Relaxed point defects in Sr6HfO8 (Fm-3m)

Each is one defect in a periodic cell, named by the atoms that it adds and removes. Nearby atoms may have rearranged, and its site needn't be the most stable one. Unless it was free, the lattice is the bulk crystal's, which may come from another functional.

One Sr vacancy (Hf4O32Sr23, charge -1, atomic moments summing to 0.8 μB), loosely relaxed in r2SCAN:
59
Lattice="0 10.1324 0 -10.1324 0 0 0 0 10.1324" pbc="T T T"
Sr -7.679 2.549 0.036
Sr -2.442 2.543 0.046
Hf -5.06 5.052 0.009
Sr -7.586 7.603 0.011
Sr -2.546 7.597 0.013
O -0.005 9.987 2.044
O -5.062 5.077 2.101
Sr -7.697 0.047 2.549
Sr -2.439 0.044 2.547
O -7.453 2.535 2.519
Sr -5.066 2.534 2.535
O -2.678 2.527 2.537
Sr -7.689 5.018 2.516
Sr -2.433 5.016 2.518
Sr -10.129 7.599 2.531
O -7.597 7.599 2.534
Sr -5.06 7.6 2.53
O -2.527 7.596 2.534
O -10.123 5.21 3.019
O -5.067 10.122 2.962
Sr -7.686 2.525 5.006
Sr -2.451 2.519 5.018
O -7.2 0.002 5.072
Hf -5.069 0.01 5.054
O -5.069 2.104 5.08
O -8.015 5.071 5.07
O -2.116 5.069 5.068
Hf 0 5.1 5.082
O -10.13 7.227 5.105
Sr -7.584 7.602 5.054
Sr -2.544 7.597 5.055
O -5.065 8.006 5.072
O -2.94 10.131 5.069
O -0.007 3.017 5.223
O -10.131 5.1 7.225
O -5.068 10.126 7.194
Sr -7.583 0 7.604
Sr -2.549 0.014 7.6
Sr -10.129 2.534 7.6
O -7.6 2.524 7.588
Sr -5.062 2.533 7.602
O -2.525 2.538 7.598
Sr -7.582 5.049 7.597
Sr -2.546 5.061 7.596
O -7.591 7.592 7.598
Sr -5.067 7.6 7.596
O -2.542 7.603 7.6
Sr -0.001 7.6 7.597
O -5.063 5.073 8.001
O 0.001 10.099 7.97
O -10.121 2.047 9.974
O -5.06 2.958 10.12
O -7.189 5.069 10.126
O -2.93 5.064 10.126
O -5.065 7.188 10.12
O 0 7.97 10.089
Hf -10.128 10.096 10.113
O -8.011 10.13 10.131
O -2.113 10.128 10.125

One Hf vacancy (Hf3O32Sr24, charge -4), relaxed in r2SCAN:
59
Lattice="0 10.1324 0 -10.1324 0 0 0 0 10.1324" pbc="T T T"
O -7.432 -0.001 0
Sr -7.67 2.462 -0.001
Sr -2.463 2.461 0.001
O 0 2.704 0
O -5.066 2.972 0
O -7.161 5.065 0
Hf -5.068 5.065 0
O -2.974 5.064 0.001
O -5.067 7.159 0
O -0.001 7.43 0
Sr -7.67 7.668 0
Sr -2.464 7.668 -0.001
O -2.706 10.131 0.001
O -5.067 5.066 2.135
Sr -7.671 0 2.464
Sr -2.463 0.002 2.463
O -7.587 2.548 2.547
Sr -5.068 2.479 2.48
O -2.549 2.549 2.548
Sr -0.002 2.462 2.463
Sr -7.652 5.067 2.48
Sr -2.48 5.068 2.48
O -7.587 7.586 2.547
O -2.549 7.587 2.547
Sr -5.068 7.654 2.479
Sr -0.001 7.668 2.463
O -0.001 -0.001 2.712
O -5.067 0 2.973
O 0 5.065 2.973
O -7.16 0 5.066
Hf -5.067 0 5.067
O -5.067 2.133 5.066
Sr -7.657 2.476 5.067
Sr -2.479 2.477 5.067
O -0.001 2.972 5.066
O -8 5.066 5.066
O -2.135 5.065 5.067
Hf -0.001 5.065 5.067
O 0 7.158 5.066
Sr -7.655 7.654 5.066
Sr -2.477 7.654 5.066
O -5.067 7.999 5.066
O -2.974 10.131 5.068
O -0.001 5.065 7.16
O -5.067 10.131 7.16
O 0 10.131 7.42
O -7.587 2.547 7.585
O -2.549 2.548 7.586
O -7.587 7.586 7.585
O -2.549 7.587 7.585
Sr -7.669 0.001 7.669
Sr -2.463 0.001 7.671
Sr -5.068 2.478 7.653
Sr -0.001 2.462 7.67
Sr -7.655 5.067 7.653
Sr -2.48 5.068 7.652
Sr -5.068 7.651 7.652
Sr -0.002 7.668 7.669
O -5.067 5.065 7.998

One interstitial O atom (Hf4O33Sr24, charge -2), loosely relaxed in r2SCAN:
61
Lattice="0 10.1324 0 -10.1324 0 0 0 0 10.1324" pbc="T T T"
O -7.149 5.045 0.02
Hf -5.041 5.04 0.048
O -5.041 7.149 0.013
O -5.053 2.883 0.066
O -2.884 5.057 0.063
O -10.122 10.124 2.102
O -5.049 5.057 2.162
Sr -10.13 2.528 2.525
O -7.608 2.517 2.513
O -2.518 2.519 2.518
Sr -7.58 5.055 2.548
Sr -10.113 7.588 2.546
O -7.584 7.584 2.5
Sr -5.055 7.587 2.542
O -2.516 7.607 2.512
Sr -7.583 10.111 2.543
Sr -2.526 10.129 2.525
Sr -5.063 2.558 2.553
Sr -2.549 5.062 2.551
O -5.053 0.071 2.882
O -0.06 5.056 2.883
O -8.203 4.922 4.916
O -4.918 8.209 4.907
O -7.15 0.026 5.042
Hf -5.042 0.052 5.038
O -2.164 5.05 5.048
Hf -0.05 5.042 5.039
O -0.02 7.149 5.043
O -2.885 0.065 5.054
O -5.048 2.167 5.051
Sr -7.577 2.557 5.052
Sr -2.549 2.554 5.062
O -0.06 2.885 5.054
Sr -7.397 7.407 5.071
Sr -2.556 7.577 5.052
O -5.842 5.856 5.857
O -5.041 0.016 7.146
O -0.02 5.047 7.147
Sr -7.4 5.073 7.409
Sr -5.075 7.413 7.413
Sr -10.11 2.549 7.585
O -7.583 2.503 7.581
Sr -5.054 2.548 7.579
O -2.514 2.511 7.607
Sr -2.555 5.051 7.575
Sr -10.105 7.565 7.557
O -7.647 7.642 7.641
O -2.507 7.581 7.579
Sr -7.563 10.1 7.557
Sr -2.536 10.105 7.583
O -10.122 10.13 8
O -4.915 4.908 8.208
O -10.121 2.106 10.12
Sr -7.582 2.543 10.107
Sr -2.526 2.53 10.129
Sr -7.564 7.565 10.098
Sr -2.535 7.586 10.106
O -10.122 8.006 10.124
Hf -10.115 10.113 10.108
O -8.007 10.126 10.121
O -2.107 10.125 10.12

One interstitial O atom (Hf4O33Sr24, charge -1, atomic moments summing to 0.9 μB), loosely relaxed in r2SCAN:
61
Lattice="0 10.1324 0 -10.1324 0 0 0 0 10.1324" pbc="T T T"
O -5.049 2.926 0.023
Hf -5.042 5.057 0.047
O -2.905 5.06 0.051
O -5.072 5.073 2.148
O -10.128 10.129 2.097
Sr -2.522 0 2.515
Sr -10.129 2.526 2.514
O -7.601 2.521 2.511
Sr -5.061 2.542 2.534
O -2.522 2.523 2.517
Sr -7.623 5.054 2.48
Sr -10.114 7.601 2.544
O -7.584 7.584 2.523
Sr -5.052 7.616 2.503
O -2.518 7.607 2.512
Sr -2.549 5.065 2.551
Sr -7.605 10.115 2.568
O -5.057 0.028 2.896
O -0.044 5.06 2.893
O -8.114 5.027 4.932
O -7.16 0.003 5.048
Hf -5.051 0.017 5.039
O -2.911 0.016 5.047
O -5.036 2.118 5.021
Sr -2.529 2.537 5.05
Sr -7.546 2.603 5.044
O -0.009 2.922 5.041
Hf -0.019 5.057 5.032
O -10.124 7.173 5.044
Sr -2.545 7.587 5.042
O -5.004 8.095 4.969
O -2.124 5.058 5.051
Sr -7.436 7.423 5.074
O -5.681 5.417 6.057
O -5.054 0.015 7.144
O -10.128 5.058 7.148
Sr -5.063 2.635 7.507
Sr -5.072 7.453 7.479
Sr -10.12 2.522 7.57
O -7.593 2.526 7.58
O -2.526 2.526 7.59
Sr -7.56 5.059 7.565
Sr -2.522 5.056 7.578
Sr -10.121 7.609 7.551
O -7.619 7.618 7.602
O -2.529 7.584 7.575
Sr -7.562 10.122 7.554
Sr -2.565 10.118 7.593
O -10.13 0.002 7.994
O -4.943 5.022 8.159
O -10.117 2.112 10.11
Sr -7.562 2.504 10.105
Sr -2.532 2.533 10.118
O -7.162 5.054 10.124
O -5.046 7.177 10.131
Sr -7.569 7.606 10.104
Sr -2.52 7.586 10.106
O -10.117 8.01 10.117
Hf -10.118 10.123 10.105
O -8.005 10.125 10.124
O -2.107 10.127 10.118

One interstitial Sr atom (Hf4O32Sr25, charge +2), loosely relaxed in r2SCAN:
61
Lattice="0 10.1324 0 -10.1324 0 0 0 0 10.1324" pbc="T T T"
O -0.026 10.104 2.088
Sr -2.512 5.045 2.414
Sr -5.087 7.618 2.411
O -7.624 2.503 2.502
Sr -5.087 2.458 2.46
O -2.541 2.51 2.507
Sr -0.014 2.495 2.498
Sr -7.674 5.041 2.461
O -5.076 5.055 2.46
O -7.62 7.588 2.506
O -2.547 7.585 2.514
Sr -0.013 7.585 2.487
Sr -7.636 10.114 2.497
Sr -2.544 10.118 2.486
O -0.022 5.043 2.96
O -5.087 10.107 2.965
Sr -2.518 2.411 5.041
Sr -7.67 2.464 5.04
O -0.023 2.967 5.044
Sr -5.127 5.002 4.986
O -2.229 5.047 5.049
Hf -0.148 5.032 5.026
O -0.027 7.116 5.043
Sr -7.72 7.617 5.039
Sr -2.472 7.656 5.04
O -5.082 7.898 5.048
Hf -5.097 9.979 5.032
O -7.163 10.111 5.044
O -3.014 10.101 5.042
O -5.073 2.504 5.053
O -7.629 5.061 5.056
O -0.028 5.042 7.11
O -5.089 10.104 7.114
Sr -5.085 2.418 7.615
O -7.62 2.507 7.585
O -2.545 2.518 7.582
Sr -0.013 2.487 7.587
Sr -7.715 5.04 7.618
O -7.612 7.583 7.58
O -2.55 7.578 7.573
Sr -0.011 7.592 7.596
Sr -7.644 10.115 7.587
Sr -2.54 10.119 7.595
Sr -2.479 5.045 7.663
Sr -5.083 7.654 7.661
O -5.084 5.049 7.904
O -0.028 10.103 7.983
Hf -5.099 5.031 9.996
O -0.026 2.086 10.106
Sr -7.636 2.496 10.112
Sr -2.546 2.484 10.113
O -5.088 2.963 10.11
O -7.167 5.043 10.111
O -3.013 5.042 10.109
O -5.089 7.118 10.106
Sr -7.647 7.584 10.113
Sr -2.538 7.593 10.113
O -0.028 7.983 10.105
O -8.043 10.104 10.106
O -2.147 10.102 10.105
Hf -0.022 10.108 10.107

One interstitial Hf atom (Hf5O32Sr24, charge +3, atomic moments summing to 0.5 μB), loosely relaxed in r2SCAN:
61
Lattice="0 10.1324 0 -10.1324 0 0 0 0 10.1324" pbc="T T T"
Sr -2.506 2.509 0.009
O -5.056 2.999 0.052
O -2.997 5.057 0.052
O -10.128 10.13 2.11
Sr -7.662 5.06 2.407
Sr -5.057 7.665 2.407
Sr -2.506 0.013 2.506
O -7.6 2.53 2.529
Sr -5.082 2.498 2.496
Sr -0.011 2.508 2.506
Sr -2.496 5.085 2.496
Sr -10.121 7.618 2.499
O -7.585 7.587 2.513
O -2.528 7.602 2.529
Sr -7.617 10.122 2.499
O -2.558 2.56 2.558
O -5.056 0.053 2.996
O -0.051 5.057 2.995
O -5.162 5.164 3.027
Hf -9.861 5.04 5.035
O -7.893 4.981 4.975
Hf -4.969 4.973 4.968
O -10.104 7.095 5.046
O -4.979 7.893 4.976
Hf -5.037 9.861 5.036
O -7.093 10.106 5.046
O -2.997 0.053 5.055
Sr -7.662 2.411 5.057
Sr -2.497 2.499 5.081
O -0.052 2.999 5.055
Sr -7.6 7.601 5.051
Sr -2.409 7.664 5.057
O -5.162 3.033 5.16
O -3.029 5.164 5.161
O -10.104 5.05 7.089
O -5.049 10.106 7.089
Sr -10.121 2.503 7.616
O -7.585 2.515 7.585
O -2.529 2.531 7.598
Sr -7.597 5.054 7.596
Sr -10.105 7.609 7.606
O -7.589 7.592 7.589
Sr -5.051 7.599 7.597
O -2.513 7.587 7.586
Sr -7.607 10.108 7.606
Sr -2.501 10.123 7.615
Sr -5.058 2.412 7.661
Sr -2.41 5.06 7.662
O -4.977 4.981 7.895
O -10.121 10.124 8
Hf -5.037 5.04 9.862
O -10.127 2.113 10.127
Sr -7.616 2.503 10.12
O -7.094 5.051 10.102
O -5.049 7.096 10.103
Sr -7.608 7.609 10.104
Sr -2.5 7.618 10.12
O -10.122 8.005 10.121
Hf -10.122 10.124 10.12
O -8.002 10.124 10.12
O -2.11 10.13 10.128

O in place of one Sr atom (Hf4O33Sr23, charge -2), loosely relaxed in r2SCAN:
60
Lattice="0 10.1324 0 -10.1324 0 0 0 0 10.1324" pbc="T T T"
Hf -5.102 5.041 0.021
O -7.238 5.059 -0.001
Sr -7.626 7.601 0.011
Sr -2.567 7.605 0.009
Sr -7.788 2.547 0.075
Sr -2.42 2.557 0.06
O -0.048 9.947 2.021
O -5.079 5.077 2.101
Sr -7.785 0.083 2.544
O -8.669 2.539 2.534
O -7.189 2.531 2.523
Sr -4.945 2.532 2.523
O -2.621 2.531 2.528
Sr -7.781 4.986 2.515
Sr -2.414 4.997 2.509
O -7.635 7.601 2.53
Sr -5.1 7.601 2.528
O -2.569 7.596 2.527
Sr -0.032 7.599 2.53
Sr -2.417 0.063 2.551
O -0.044 5.254 3.038
O -5.079 10.123 2.957
Hf -5.098 0.025 5.037
Sr -7.782 2.516 4.981
Sr -2.417 2.515 4.996
Sr -7.632 7.594 5.049
Sr -2.571 7.6 5.047
O -7.234 0.003 5.057
O -5.077 2.106 5.07
O -8.041 5.067 5.066
O -2.166 5.081 5.077
Hf -0.041 5.078 5.073
O -0.034 7.247 5.113
O -5.106 8.011 5.068
O -2.971 10.127 5.071
O -0.046 3.042 5.25
O -0.033 5.115 7.242
O -5.104 10.126 7.185
Sr -7.629 0.016 7.599
Sr -2.57 0.012 7.598
O -7.635 2.536 7.595
Sr -5.099 2.533 7.592
O -2.569 2.531 7.593
Sr -0.033 2.533 7.594
Sr -7.631 5.054 7.591
Sr -2.57 5.05 7.595
O -7.612 7.601 7.596
Sr -5.099 7.6 7.595
O -2.586 7.598 7.594
Sr -0.034 7.6 7.596
O -0.032 10.083 7.949
O -5.105 5.072 8.003
O -0.049 2.025 9.941
O -5.081 2.961 10.113
O -2.974 5.077 10.12
O -5.1 7.187 10.121
O -0.029 7.951 10.079
O -8.044 10.129 10.125
O -2.167 10.123 10.116
Hf -0.043 10.119 10.117

O in place of one Sr atom (Hf4O33Sr23, charge -4), loosely relaxed in r2SCAN:
60
Lattice="0 10.1324 0 -10.1324 0 0 0 0 10.1324" pbc="T T T"
Sr -7.637 2.516 0.075
Sr -2.496 2.505 0.083
O -10.123 9.659 1.742
O -5.069 5.127 2.068
Sr -0.001 7.432 2.382
Sr -5.063 7.753 2.448
O -7.466 2.563 2.497
O -2.67 2.564 2.501
Sr -2.493 4.982 2.545
O -7.611 7.587 2.484
O -2.518 7.577 2.487
Sr -5.069 2.471 2.591
Sr -7.636 4.984 2.555
Sr -8.139 0.167 2.729
Sr -1.954 0.186 2.759
O -5.048 0.02 2.962
O 0 5.12 3.026
O -10.121 0.933 4.116
Sr -8.201 2.313 4.875
Sr -2.044 2.345 4.909
Hf -5.049 0.058 5.006
O -4.984 2.104 5.044
O -8.019 5.174 5.048
O -2.135 5.176 5.048
O -0.006 7.327 4.983
Sr -2.556 7.646 4.985
Sr -7.584 7.661 4.983
O -5.068 7.997 5.022
Hf -0.008 5.223 5.074
O -7.138 10.106 5.099
O -2.964 10.078 5.109
O -0.038 3.318 5.526
O -5.065 0.037 7.203
O -10.131 5.324 7.289
Sr -5.07 2.608 7.444
Sr -7.578 0.08 7.537
Sr -2.549 0.077 7.541
Sr -7.613 5.091 7.532
Sr -2.524 5.097 7.543
O -7.568 7.648 7.543
Sr 0 7.736 7.454
O -7.619 2.58 7.603
O -2.525 2.58 7.614
Sr -5.066 7.637 7.554
O -2.564 7.647 7.552
Sr -0.004 2.682 7.756
O -10.128 0.079 7.866
O -5.07 5.118 7.967
O 0 7.902 9.866
O -8.003 0.018 10.015
O -2.119 0.012 10.011
Hf -10.13 10.12 9.97
O -10.131 2.036 10.068
O -5.068 2.995 10.067
O -7.197 5.094 10.101
Hf -5.071 5.074 10.124
O -2.945 5.091 10.1
O -5.071 7.23 10.074
Sr -7.615 7.659 10.102
Sr -2.523 7.661 10.11

O in place of one Sr atom (Hf4O33Sr23, charge -1, atomic moments summing to 0.9 μB), loosely relaxed in r2SCAN:
60
Lattice="0 10.1324 0 -10.1324 0 0 0 0 10.1324" pbc="T T T"
Sr -7.751 2.539 0.03
Hf -5.097 5.047 0.015
O -7.233 5.053 0.007
Sr -7.618 7.592 0
Sr -2.578 7.599 0.007
Sr -2.444 2.552 0.058
O -0.029 9.948 2.033
O -5.093 5.073 2.106
Sr -7.743 0.032 2.539
Sr -2.443 0.065 2.547
O -8.717 2.54 2.527
O -7.258 2.526 2.535
Sr -4.968 2.536 2.525
O -2.645 2.532 2.528
Sr -7.741 5.036 2.523
Sr -2.443 5.001 2.511
O -7.635 7.601 2.528
Sr -5.086 7.598 2.53
O -2.56 7.598 2.528
Sr -0.039 7.599 2.529
O -5.094 10.125 2.946
O -0.029 5.251 3.025
Hf -5.097 0.027 5.036
Sr -7.748 2.519 5.028
Sr -2.444 2.517 4.997
Sr -2.581 7.602 5.049
O -7.233 0.006 5.054
O -5.093 2.115 5.069
O -8.043 5.066 5.066
O -2.147 5.076 5.07
Hf -0.034 5.093 5.094
O -0.031 7.228 5.105
Sr -7.62 7.599 5.055
O -5.105 8.017 5.067
O -2.974 10.131 5.064
O -0.033 3.03 5.245
O -0.03 5.109 7.226
O -5.104 10.126 7.178
Sr -7.618 0.011 7.595
Sr -2.58 0.012 7.593
O -7.636 2.537 7.595
Sr -5.087 2.531 7.596
O -2.561 2.533 7.594
Sr -0.04 2.531 7.594
Sr -7.619 5.065 7.6
Sr -2.58 5.055 7.597
O -7.615 7.603 7.594
Sr -5.093 7.597 7.597
O -2.577 7.6 7.594
Sr -0.033 7.598 7.596
O -5.104 5.069 8.006
O -0.029 10.086 7.964
O -0.035 2.036 9.942
O -5.094 2.957 10.121
O -2.974 5.07 10.126
O -5.102 7.187 10.125
O -0.028 7.972 10.086
O -8.043 10.127 10.127
O -2.147 10.124 10.121
Hf -0.034 10.107 10.096

O in place of one Sr atom (Hf4O33Sr23, charge -3, atomic moments summing to 0.9 μB), loosely relaxed in r2SCAN:
60
Lattice="0 10.1324 0 -10.1324 0 0 0 0 10.1324" pbc="T T T"
Sr -7.676 2.55 0.054
Sr -2.456 2.538 0.058
O -10.12 9.838 1.895
O -5.067 5.128 2.066
Sr -10.129 7.538 2.448
Sr -5.068 2.516 2.544
O -7.453 2.576 2.484
O -2.683 2.581 2.488
Sr -7.676 5.007 2.517
Sr -2.454 5.013 2.511
O -7.6 7.621 2.5
O -2.524 7.63 2.504
Sr -5.061 7.703 2.469
Sr -7.91 0.149 2.627
Sr -2.187 0.167 2.643
O -5.076 0.02 2.948
O -0.001 5.189 3.009
O -10.129 1.009 4.053
Sr -7.946 2.42 4.899
Sr -2.227 2.435 4.917
Hf -5.066 0.052 5.01
O -5.05 2.113 5.04
O -8.012 5.116 5.046
O -2.131 5.119 5.046
O -0.002 7.278 5.043
Sr -7.591 7.636 5.009
Sr -2.545 7.632 5.012
O -5.067 8.009 5.029
Hf -0.004 5.155 5.06
O -7.163 10.112 5.084
O -2.968 10.108 5.083
O -0.014 3.168 5.355
O -5.067 0.028 7.187
O -0.002 5.211 7.249
Sr -5.071 2.588 7.489
Sr -7.601 5.076 7.546
Sr -10.13 7.663 7.529
Sr -7.588 0.05 7.559
Sr -2.543 0.055 7.559
O -7.609 2.56 7.569
O -2.531 2.566 7.575
Sr -2.534 5.085 7.552
O -7.576 7.628 7.563
Sr -5.064 7.63 7.559
O -2.553 7.634 7.567
Sr -0.003 2.61 7.655
O 0.001 0.015 7.92
O -5.067 5.115 7.969
Hf -10.129 0.002 10.041
O -10.13 2.053 10.006
O -0.004 7.945 9.982
O -8.001 0.016 10.073
O -2.121 0.01 10.078
O -5.065 3 10.065
O -7.192 5.1 10.094
Hf -5.064 5.076 10.125
O -2.937 5.094 10.092
O -5.071 7.23 10.076
Sr -7.604 7.642 10.115
Sr -2.538 7.641 10.122

O in place of one Hf atom (Hf3O33Sr24, charge -2), loosely relaxed in r2SCAN:
60
Lattice="0 10.1324 0 -10.1324 0 0 0 0 10.1324" pbc="T T T"
O -1.703 0.013 0.002
Sr -7.605 2.484 0
Sr -2.472 2.563 0
O -5.039 2.967 0.001
O -7.131 5.068 0.001
Hf -5.046 5.064 0
O -2.932 5.064 0
O -5.03 7.161 0
Sr -7.603 7.639 0.001
Sr -2.461 7.563 0.001
O -7.425 10.122 0.008
O -3.159 10.126 0.002
O -5.04 5.066 2.127
Sr -10.112 2.498 2.494
O -7.574 2.54 2.538
Sr -5.05 2.504 2.508
O -2.524 2.529 2.532
Sr -7.614 5.065 2.5
Sr -2.483 5.063 2.52
Sr -10.106 7.642 2.492
O -7.569 7.59 2.542
Sr -5.045 7.632 2.503
O -2.517 7.598 2.532
Sr -7.601 10.131 2.493
Sr -2.46 10.13 2.567
O -10.104 0.005 2.737
O -5.029 0.001 2.972
O -10.117 5.069 2.966
Hf -5.044 -0.001 5.069
O -2.931 0.002 5.069
O -5.042 2.126 5.068
Sr -7.619 2.495 5.064
Sr -2.483 2.522 5.067
O -10.118 2.973 5.06
Hf -10.102 5.07 5.063
O -7.989 5.065 5.066
O -2.115 5.069 5.066
O -10.117 7.166 5.065
Sr -7.615 7.634 5.066
Sr -2.481 7.616 5.068
O -5.039 8.006 5.068
O -7.13 10.131 5.064
O -5.035 0 7.165
O -10.118 5.073 7.161
O -10.114 0.009 7.383
Sr -7.603 0 7.648
Sr -2.465 -0.001 7.572
Sr -10.114 2.5 7.634
O -7.574 2.54 7.593
Sr -5.049 2.505 7.627
O -2.524 2.532 7.601
Sr -7.617 5.068 7.635
Sr -2.484 5.064 7.612
Sr -10.109 7.64 7.636
O -7.571 7.595 7.591
Sr -5.047 7.628 7.631
O -2.519 7.599 7.603
O -5.041 5.065 8.005
O -10.123 2.753 10.127
O -10.108 7.39 10.13

O in place of one Hf atom (Hf3O33Sr24, charge -4), relaxed in r2SCAN:
60
Lattice="0 10.1324 0 -10.1324 0 0 0 0 10.1324" pbc="T T T"
O -7.416 0 0
O -1.831 0.014 0.001
Sr -7.644 2.469 0
Sr -2.44 2.488 0
O -10.093 2.752 0
O -5.032 2.978 0
O -7.121 5.064 0
Hf -5.036 5.067 0
O -2.929 5.067 0
O -5.034 7.154 0
O -10.089 7.385 0.001
Sr -2.431 7.647 0
Sr -7.643 7.662 -0.001
O -5.033 5.067 2.133
Sr -7.643 0.001 2.469
Sr -2.435 0 2.485
Sr -10.111 2.457 2.454
O -7.562 2.548 2.547
Sr -5.047 2.478 2.479
O -2.526 2.538 2.538
Sr -7.63 5.068 2.478
Sr -2.452 5.068 2.49
O -7.56 7.587 2.547
O -2.522 7.595 2.538
Sr -10.108 7.675 2.457
Sr -5.043 7.661 2.473
O -10.091 0 2.746
O -5.032 0.002 2.979
O -10.108 5.066 2.974
O -7.12 0 5.067
Hf -5.036 0.001 5.067
O -2.928 0.001 5.066
O -5.033 2.134 5.066
Sr -7.636 2.474 5.066
Sr -2.452 2.488 5.066
O -10.11 2.974 5.067
Hf -10.1 5.066 5.067
O -7.972 5.065 5.066
O -2.106 5.067 5.067
O -10.106 7.158 5.066
Sr -2.45 7.646 5.066
Sr -7.629 7.655 5.066
O -5.032 8.002 5.067
O -5.032 0.002 7.155
O -10.108 5.066 7.159
O -10.09 -0.001 7.385
Sr -2.434 0 7.648
O -7.562 2.548 7.585
O -2.525 2.538 7.595
Sr -2.453 5.068 7.643
O -7.56 7.587 7.585
O -2.522 7.595 7.594
Sr -7.643 0.001 7.664
Sr -10.11 2.456 7.68
Sr -5.047 2.477 7.655
Sr -7.631 5.068 7.655
Sr -10.107 7.675 7.676
Sr -5.043 7.66 7.66
O -5.032 5.068 7.999
O -3.346 10.103 10.131

O in place of one Hf atom (Hf3O33Sr24, charge -6), loosely relaxed in r2SCAN:
60
Lattice="0 10.1324 0 -10.1324 0 0 0 0 10.1324" pbc="T T T"
O -2.968 5.083 0.045
Sr -1.918 7.719 0.008
Sr -8.114 7.801 0.047
O -7.145 5.038 0.09
O -0.004 8.924 1.017
O -5.05 5.093 2.144
Sr -5.04 7.859 2.267
Sr -1.985 10.08 2.295
Sr -5.055 2.357 2.398
Sr -10.119 2.714 2.374
Sr -7.988 10.108 2.393
O -7.567 2.576 2.495
O -2.538 2.554 2.474
Sr -7.5 5.078 2.53
Sr -2.605 5.074 2.509
O -7.581 7.569 2.588
O -2.51 7.569 2.562
Sr -10.098 7.499 2.773
O -0.01 5.1 2.938
O -5.167 0.024 2.958
O -10.079 0.56 3.332
Hf -5.087 0.018 5.019
O -5.072 2.138 4.975
Sr -2.372 2.346 4.975
Sr -7.797 2.361 4.992
O -0.02 3.011 5.035
O -2.161 5.067 5.033
O -5.069 8.003 5.047
O -3 10.084 5.044
Hf -0.018 5.027 5.069
O -8.028 5.062 5.051
O -0.017 7.15 5.104
Sr -7.478 7.569 5.088
Sr -2.648 7.61 5.057
O -7.17 10.077 5.093
O -5.077 0.1 7.128
O -0.063 4.944 7.063
O -0.014 0.093 7.427
Sr -0.006 7.836 7.37
O -2.569 2.594 7.536
Sr -5.098 2.697 7.479
Sr -2.555 0.044 7.648
Sr -0.018 2.478 7.643
O -7.612 2.61 7.556
O -7.579 7.676 7.563
O -2.545 7.66 7.56
Sr -7.603 0.055 7.657
Sr -2.354 5.16 7.77
Sr -5.074 7.733 7.807
Sr -7.979 5.218 7.937
O -5.048 5.174 8.015
O -10.023 6.627 9.362
O -5.053 3.007 10.047
O -2.725 0.044 10.061
O -7.38 0.069 10.085
Sr -7.609 2.483 10.103
Sr -2.521 2.491 10.089
O -10.13 2.691 10.064
Hf -5.064 5.121 10.123
O -5.113 7.173 10.123

O in place of one Hf atom (Hf3O33Sr24, charge -1, atomic moments summing to 0.8 μB), loosely relaxed in r2SCAN:
60
Lattice="0 10.1324 0 -10.1324 0 0 0 0 10.1324" pbc="T T T"
O -7.142 5.065 0.001
O -2.92 5.06 0.004
O -5.04 7.155 0.003
O -10.11 7.453 0.001
Sr -7.551 7.617 0.003
Sr -2.522 7.578 0
O -7.49 10.11 0.024
O -3.147 10.093 0.036
O -1.693 10.108 0.031
O -5.04 5.064 2.125
O -7.582 2.53 2.534
Sr -5.043 2.506 2.507
O -2.509 2.528 2.532
Sr -10.112 2.553 2.503
Sr -7.583 5.061 2.518
Sr -2.51 5.062 2.536
Sr -10.114 7.593 2.538
O -7.584 7.593 2.541
Sr -5.045 7.626 2.508
O -2.511 7.596 2.534
Sr -7.55 10.13 2.517
Sr -2.524 10.13 2.555
O -10.11 10.131 2.691
O -5.04 -0.001 2.978
O -10.114 5.077 2.95
O -10.115 2.971 5.046
O -7.142 0.002 5.069
Hf -5.043 0.001 5.075
O -5.041 2.124 5.065
Sr -7.595 2.518 5.066
Sr -2.499 2.527 5.07
Hf -10.102 5.073 5.06
O -7.989 5.071 5.063
O -2.101 5.066 5.067
O -10.113 7.182 5.056
Sr -7.583 7.617 5.073
Sr -2.509 7.598 5.069
O -5.04 8.009 5.07
O -2.92 10.129 5.073
O -5.038 0.003 7.169
O -10.114 5.088 7.162
O -10.103 0.03 7.395
Sr -2.499 0.005 7.598
Sr -10.108 2.537 7.598
O -7.571 2.531 7.593
Sr -5.042 2.514 7.62
O -2.514 2.534 7.601
Sr -7.593 5.057 7.615
Sr -2.5 5.065 7.605
Sr -10.115 7.632 7.581
O -7.585 7.59 7.604
Sr -5.046 7.627 7.629
O -2.51 7.602 7.602
Sr -7.575 10.13 7.623
O -5.04 5.069 8.008
Sr -7.576 2.512 10.126
Sr -2.503 2.535 10.129
O -10.105 2.734 10.105
O -5.04 2.964 10.131
Hf -5.044 5.058 10.131

O in place of one Hf atom (Hf3O33Sr24, charge -3, atomic moments summing to 0.8 μB), relaxed in r2SCAN:
60
Lattice="0 10.1324 0 -10.1324 0 0 0 0 10.1324" pbc="T T T"
O -7.416 0 -0.001
O -1.791 0.005 0
Sr -7.613 2.463 -0.001
O -7.125 5.066 0
Hf -5.043 5.067 0
O -2.926 5.067 0
O -5.032 7.159 0
O -10.105 7.39 0.008
Sr -2.458 7.61 0.006
Sr -7.616 7.668 0.003
O -5.035 5.066 2.131
Sr -10.107 2.479 2.481
O -7.568 2.542 2.543
Sr -5.046 2.488 2.488
O -2.519 2.533 2.532
Sr -7.618 5.065 2.486
Sr -2.47 5.065 2.506
Sr -10.104 7.646 2.485
O -7.564 7.587 2.546
Sr -5.045 7.645 2.488
O -2.519 7.595 2.539
Sr -7.613 10.13 2.464
Sr -2.458 10.128 2.52
O -10.102 10.126 2.74
O -5.03 0 2.975
O -10.112 5.063 2.97
O -7.124 0 5.066
Hf -5.042 0 5.066
O -2.925 0.001 5.066
O -5.035 2.131 5.064
Sr -7.621 2.483 5.066
Sr -2.47 2.505 5.066
O -10.113 2.971 5.064
Hf -10.099 5.067 5.067
O -7.981 5.066 5.066
O -2.11 5.067 5.066
O -10.112 7.163 5.069
Sr -7.619 7.648 5.068
Sr -2.469 7.629 5.068
O -5.034 8.002 5.068
O -5.031 0.001 7.157
O -10.113 5.069 7.163
O -10.103 0.009 7.393
Sr -2.462 0.005 7.614
Sr -10.107 2.489 7.645
O -7.567 2.546 7.588
Sr -5.047 2.49 7.642
O -2.521 2.538 7.595
Sr -7.619 5.068 7.647
Sr -2.472 5.068 7.626
O -7.566 7.59 7.59
Sr -5.044 7.647 7.646
O -2.517 7.601 7.601
Sr -7.611 0.002 7.67
Sr -10.105 7.651 7.656
O -5.035 5.069 8.001
Sr -2.466 2.521 10.128
O -10.108 2.742 10.124
O -5.033 2.976 10.131
O -3.273 10.13 10.13
